Relaxed surfaces of ZrVNi4 (F-43m)

Miller indices refer to the conventional cell with roughly a = 6.8 Å. A slab's termination, or an adsorbate's site, needn't be the most stable one. Unless it was free, the lattice is the bulk crystal's, which may come from another functional.

A (111) slab (24 Ni, 6 V and 6 Zr atoms), relaxed in r2SCAN with the first 12 atoms held:
36
Lattice="4.7747 0 0 0 8.2812 0 0 0 25.2367" pbc="T T F"
Zr 0 2.775 11.401
Zr 2.387 6.916 11.401
Ni 2.387 1.396 11.901
Ni 0 5.536 11.901
V 0 0.017 12.376
V 2.387 4.157 12.376
Ni 2.387 0.031 13.835
Ni 1.204 2.085 13.836
Ni 3.571 2.085 13.836
Ni 0 4.171 13.835
Ni 1.184 6.225 13.836
Ni 3.591 6.225 13.836
Zr 2.387 1.378 7.616
Zr 0 5.519 7.616
Ni 0 0.021 7.961
Ni 2.387 4.162 7.961
V 0 2.758 8.525
V 2.387 6.898 8.525
Ni 1.186 0.696 9.903
Ni 3.588 0.696 9.903
Ni 2.387 2.775 9.892
Ni 1.201 4.837 9.903
Ni 3.574 4.837 9.903
Ni 0 6.916 9.892
Zr 0 0.019 15.295
Zr 2.387 4.16 15.295
Ni 0 2.781 15.766
Ni 2.387 6.921 15.766
V 2.387 1.41 16.669
V 0 5.551 16.669
Ni 0 1.382 17.624
Ni 1.207 3.478 17.632
Ni 3.567 3.478 17.632
Ni 2.387 5.523 17.624
Ni 1.18 7.618 17.632
Ni 3.595 7.618 17.632

A (100) slab (32 Ni, 8 V and 8 Zr atoms, net moment 4.6 μB), relaxed in r2SCAN:
48
Lattice="6.7524 0 0 0 6.7524 0 0 0 28.5323" pbc="T T F"
V 5.064 5.064 7.735
Ni 5.746 0.744 8.402
Ni 4.383 2.633 8.402
Ni 2.633 4.383 8.402
Ni 0.744 5.746 8.402
Zr 3.283 0.093 9.214
Zr 0.093 3.283 9.214
Ni 0.815 0.815 10
Ni 2.561 2.561 10
Ni 4.226 4.226 10.07
Ni 5.903 5.903 10.07
V 5.064 1.688 10.878
V 1.688 5.064 10.878
Ni 2.535 0.841 11.711
Ni 0.841 2.535 11.711
Ni 5.923 4.206 11.738
Ni 4.206 5.923 11.738
Zr 0.003 0.003 12.585
Zr 3.373 3.373 12.585
Ni 4.205 0.845 13.41
Ni 5.924 2.532 13.41
Ni 0.845 4.205 13.41
Ni 2.532 5.924 13.41
V 1.688 1.688 14.267
V 5.064 5.064 14.265
Ni 5.908 0.829 15.122
Ni 4.221 2.547 15.122
Ni 2.547 4.221 15.122
Ni 0.829 5.908 15.122
Zr 6.75 3.379 15.947
Zr 3.379 6.75 15.947
Ni 0.83 0.83 16.794
Ni 2.547 2.547 16.794
Ni 4.217 4.217 16.821
Ni 5.911 5.911 16.821
V 5.064 1.688 17.655
V 1.688 5.064 17.655
Ni 2.527 0.85 18.463
Ni 0.85 2.527 18.463
Ni 5.937 4.191 18.532
Ni 4.191 5.937 18.532
Zr 3.47 3.47 19.319
Zr 6.659 6.659 19.319
Ni 4.12 1.006 20.131
Ni 6.009 2.37 20.131
Ni 1.006 4.12 20.131
Ni 2.37 6.009 20.131
V 1.688 1.688 20.798

A (110) slab (24 Ni, 6 V and 6 Zr atoms, net moment 0.1 μB), relaxed in r2SCAN with the first 12 atoms held:
36
Lattice="4.7747 0 0 0 6.7661 0 0 0 28.1404" pbc="T T F"
Ni 0 2.544 12.275
Ni 2.387 5.927 12.295
Ni 1.204 0.839 13.478
Ni 3.571 0.839 13.478
Zr 2.387 3.383 13.478
V 0 5.075 13.478
Ni 0 2.544 14.682
Ni 2.387 5.927 14.662
Zr 0 0 15.866
V 2.387 1.692 15.866
Ni 1.184 4.222 15.866
Ni 3.591 4.222 15.866
Ni 2.387 5.699 7.636
Ni 0 2.909 7.678
V 0 5.278 8.58
Ni 1.188 0.848 8.694
Ni 3.587 0.848 8.694
Zr 2.387 3.374 8.788
Ni 0 2.508 9.931
Ni 2.387 5.956 9.898
V 2.387 1.672 11.097
Ni 1.183 4.222 11.08
Ni 3.591 4.222 11.08
Zr 0 6.758 11.107
Ni 0 2.556 17.084
Ni 2.387 5.922 17.097
Zr 2.387 3.404 18.169
V 0 5.058 18.24
Ni 1.201 0.833 18.256
Ni 3.574 0.833 18.256
Ni 0 2.44 19.594
Ni 2.387 6.02 19.567
V 2.387 1.825 20.438
Ni 1.197 4.211 20.444
Ni 3.577 4.211 20.444
Zr 0 6.73 20.504

A (311) slab (40 Ni, 10 V and 10 Zr atoms, net moment 4.3 μB), relaxed in r2SCAN with the first 22 atoms held:
60
Lattice="8.2812 0 0 -2.7753 9.1473 0 0 0 24.4202" pbc="T T F"
Ni 4.132 1.241 10.811
Ni 2.745 5.814 10.811
V -1.382 4.57 11.573
V -2.77 9.144 11.573
Ni 2.078 1.859 11.821
Ni 6.219 1.87 11.838
Ni 1.38 4.165 11.821
Ni 0.691 6.433 11.821
Ni 4.831 6.443 11.838
Ni -0.008 8.738 11.821
Zr 4.141 3.738 12.082
Zr 2.753 8.312 12.082
Ni -0.008 2.487 12.848
Ni -1.396 7.06 12.848
V 4.146 1.243 13.609
V 2.759 5.816 13.609
Ni 6.908 0.837 13.857
Ni 2.078 3.116 13.874
Ni 6.219 3.105 13.857
Ni 5.52 5.411 13.857
Ni 0.691 7.689 13.874
Ni 4.831 7.679 13.857
V 6.899 2.071 7.654
V 5.523 6.638 7.657
Ni 4.712 3.921 7.789
Ni 3.322 8.473 7.792
Ni 1.407 1.727 7.863
Ni 0.744 3.912 7.853
Ni 0.028 6.3 7.856
Ni -0.637 8.489 7.857
Zr 4.118 1.237 8.081
Zr 2.723 5.818 8.084
Ni 6.891 4.575 8.685
Ni 5.501 9.133 8.683
V 2.762 3.322 9.529
V 1.373 7.897 9.541
Ni 2.059 0.614 9.818
Ni 6.22 0.617 9.751
Ni 5.524 2.918 9.756
Ni 0.669 5.19 9.816
Ni 4.829 5.189 9.755
Ni 4.138 7.49 9.761
Zr 0 2.494 10.089
Zr -1.382 7.069 10.094
Zr 1.367 0.399 14.099
Zr -0.025 4.985 14.097
Ni 4.139 3.73 14.898
Ni 2.747 8.305 14.909
Ni 2.786 2.049 15.833
V 0.162 2.538 15.81
Ni 2.076 4.395 15.829
Ni 1.374 6.626 15.838
V -1.247 7.105 15.819
Ni 0.672 8.955 15.842
Ni 6.257 4.381 15.873
Ni 4.871 8.941 15.873
Zr 5.572 1.665 16.014
Zr 4.19 6.243 16.02
Ni 1.37 0.423 16.702
Ni -0.009 4.965 16.705

A (211) slab (32 Ni, 8 V and 8 Zr atoms, net moment 0.3 μB), relaxed in r2SCAN with the first 18 atoms held:
48
Lattice="4.7747 0 0 0 11.7034 0 0 0 25.3465" pbc="T T F"
Ni 1.204 2.449 10.946
Ni 3.571 2.449 10.946
Zr 0 0.016 11.641
Ni 0 4.417 11.641
V 0 8.793 11.641
Ni 2.387 10.252 11.652
Ni 1.184 6.353 12.326
Ni 3.591 6.353 12.326
V 2.387 0.994 13.021
Ni 0 2.452 13.032
Zr 2.387 3.92 13.021
Ni 2.387 8.32 13.021
Ni 1.204 10.257 13.706
Ni 3.571 10.257 13.706
Ni 0 0.521 14.401
V 0 4.898 14.401
Ni 2.387 6.356 14.413
Zr 0 7.823 14.401
Ni 0 10.447 7.534
Zr 2.387 0.076 7.643
V 2.387 8.77 7.705
Ni 2.387 4.385 7.799
Ni 1.23 6.37 8.282
Ni 3.545 6.37 8.282
Ni 2.387 2.35 8.836
Ni 0 8.337 8.763
Zr 0 3.886 8.893
V 0 0.933 8.987
Ni 1.188 10.242 9.544
Ni 3.587 10.242 9.544
V 2.387 4.913 10.238
Ni 2.387 0.5 10.282
Ni 0 6.394 10.281
Zr 2.387 7.826 10.335
Ni 1.179 2.467 15.109
Ni 3.596 2.467 15.109
Zr 2.387 11.683 15.685
Ni 0 10.25 15.762
Ni 2.387 4.407 15.874
V 2.387 8.671 16.216
Ni 1.168 6.394 16.418
Ni 3.606 6.394 16.418
V 0 0.947 17.036
Zr 0 3.923 17.043
Ni 0 8.373 17.098
Ni 2.387 2.206 17.16
Ni 1.217 10.481 17.726
Ni 3.558 10.481 17.726

A (331) slab (56 Ni, 14 V and 14 Zr atoms), relaxed in r2SCAN with the first 32 atoms held:
84
Lattice="4.7747 0 0 0 20.8524 0 0 0 25.643" pbc="T T F"
Ni 1.184 3.017 11.178
Ni 3.591 3.017 11.178
Ni 0 8.24 11.191
Ni 1.204 13.443 11.178
Ni 3.571 13.443 11.178
Ni 2.387 18.667 11.191
Zr 0 5.493 11.761
Zr 2.387 15.919 11.761
Ni 0 1.112 11.946
Ni 2.387 11.538 11.946
V 2.387 7.14 12.148
V 0 17.566 12.148
Ni 2.387 4.401 12.74
Ni 1.184 9.603 12.727
Ni 3.591 9.603 12.727
Ni 0 14.827 12.74
Ni 1.204 20.029 12.727
Ni 3.571 20.029 12.727
Zr 2.387 1.653 13.31
Zr 0 12.079 13.31
Ni 0 7.698 13.495
Ni 2.387 18.125 13.495
V 0 3.3 13.697
V 2.387 13.726 13.697
Ni 0 0.561 14.289
Ni 1.204 5.763 14.277
Ni 3.571 5.763 14.277
Ni 2.387 10.987 14.289
Ni 1.184 16.19 14.277
Ni 3.591 16.19 14.277
Zr 2.387 8.24 14.859
Zr 0 18.666 14.859
V 2.387 8.129 7.849
V 0 18.555 7.849
Ni 2.387 5.306 8.165
Ni 0 15.732 8.165
Ni 1.185 0.208 8.285
Ni 3.59 0.208 8.285
Ni 1.203 10.634 8.285
Ni 3.572 10.634 8.285
Zr 2.387 2.729 8.775
Ni 0 8.732 8.811
Zr 0 13.156 8.775
Ni 2.387 19.158 8.811
V 0 4.629 9.037
V 2.387 15.055 9.037
Ni 0 1.795 9.542
Ni 2.387 12.222 9.542
Ni 1.196 6.844 9.604
Ni 3.578 6.844 9.604
Ni 1.191 17.27 9.604
Ni 3.584 17.27 9.604
Zr 2.387 9.358 10.302
Zr 0 19.784 10.302
Ni 2.387 4.95 10.421
Ni 0 15.376 10.421
V 2.387 0.523 10.566
V 0 10.95 10.566
Ni 2.387 3.846 15.006
Ni 0 14.272 15.006
V 0 9.845 15.251
V 2.387 20.271 15.251
Ni 0 7.143 15.813
Ni 2.387 17.569 15.813
Ni 1.19 1.934 15.852
Ni 3.585 1.934 15.852
Ni 1.198 12.36 15.852
Ni 3.577 12.36 15.852
Zr 0 4.36 16.362
Zr 2.387 14.786 16.362
Ni 0 0.02 16.642
Ni 2.387 10.446 16.642
V 2.387 6.185 16.974
V 0 16.612 16.974
Ni 2.387 3.589 17.309
Ni 1.195 8.518 17.294
Ni 3.579 8.518 17.294
Ni 0 14.015 17.309
Ni 1.192 18.944 17.294
Ni 3.583 18.944 17.294
Zr 2.387 0.63 17.702
Zr 0 11.056 17.702
Ni 0 6.42 17.964
Ni 2.387 16.846 17.964

A (210) slab (64 Ni, 16 V and 16 Zr atoms, net moment 0.1 μB), relaxed in r2SCAN:
96
Lattice="6.7524 0 0 0 15.1234 0 0 0 27.084" pbc="T T F"
Zr 6.687 0.029 7.767
Ni 1.086 2.579 8.027
Ni 4.396 10.283 8.007
Ni 5.943 6.43 8.066
Ni 2.476 14.134 8.095
V 1.69 5.384 8.409
V 4.893 12.807 8.373
Ni 4.214 0.331 8.643
Ni 6.021 4.196 8.684
Ni 0.667 8.009 8.743
Ni 2.564 11.819 8.725
Zr 3.474 2.985 9.013
Zr 0.006 10.585 9.079
Ni 4.175 5.577 9.327
Ni 0.713 13.189 9.278
Ni 5.966 1.909 9.362
Ni 2.522 9.492 9.393
V 4.846 8.226 9.541
V 1.72 0.8 9.818
Ni 2.513 7.199 10.058
Ni 0.865 3.401 10.161
Ni 4.203 10.939 10.177
Ni 5.911 14.746 10.17
Zr 6.717 6.091 10.561
Zr 3.357 13.637 10.588
Ni 4.229 1.173 10.902
Ni 2.527 4.945 10.878
Ni 0.879 8.73 10.95
Ni 5.896 12.486 10.898
V 5.04 3.791 11.266
V 1.711 11.321 11.272
Ni 2.568 2.665 11.65
Ni 4.212 6.466 11.578
Ni 0.844 13.965 11.613
Ni 5.932 10.209 11.657
Zr 6.749 1.521 12.044
Zr 3.408 9.073 12.044
Ni 2.541 0.403 12.398
Ni 0.844 4.168 12.421
Ni 5.923 7.971 12.415
Ni 4.211 11.711 12.437
V 1.715 6.807 12.755
V 5.075 14.377 12.807
Ni 5.904 5.674 13.144
Ni 4.214 1.899 13.173
Ni 0.829 9.463 13.186
Ni 2.537 13.228 13.172
Zr 3.389 4.558 13.547
Zr 0.012 12.097 13.537
Ni 5.913 3.428 13.912
Ni 4.206 7.193 13.899
Ni 2.528 10.981 13.94
Ni 0.838 14.756 13.91
V 1.699 2.278 14.277
V 5.091 9.848 14.329
Ni 0.835 4.944 14.647
Ni 5.917 1.129 14.685
Ni 2.546 8.685 14.669
Ni 4.22 12.488 14.663
Zr 3.372 0.011 15.039
Zr 0.033 7.582 15.041
Ni 2.557 6.446 15.427
Ni 5.944 13.99 15.434
Ni 4.22 2.69 15.47
Ni 0.836 10.189 15.507
V 5.086 5.334 15.812
V 1.663 12.864 15.818
Ni 4.255 7.926 16.135
Ni 0.853 0.359 16.182
Ni 2.519 4.169 16.186
Ni 5.902 11.71 16.206
Zr 6.733 3.018 16.496
Zr 3.341 10.564 16.524
Ni 2.535 1.909 16.914
Ni 0.827 5.717 16.907
Ni 4.241 13.254 16.923
Ni 5.89 9.456 17.027
V 5.096 0.732 17.266
V 1.47 8.43 17.546
Ni 5.898 7.163 17.69
Ni 2.59 14.747 17.722
Ni 4.09 3.466 17.805
Ni 0.798 11.08 17.758
Zr 3.382 6.07 18.005
Zr 0.098 13.671 18.071
Ni 4.045 8.644 18.342
Ni 0.838 1.201 18.441
Ni 5.941 4.835 18.358
Ni 2.645 12.46 18.399
V 1.517 3.849 18.71
V 5.067 11.274 18.675
Ni 5.851 2.52 18.989
Ni 2.569 10.226 19.016
Ni 1.021 6.372 19.077
Ni 4.462 14.077 19.057
Zr 3.311 1.503 19.317
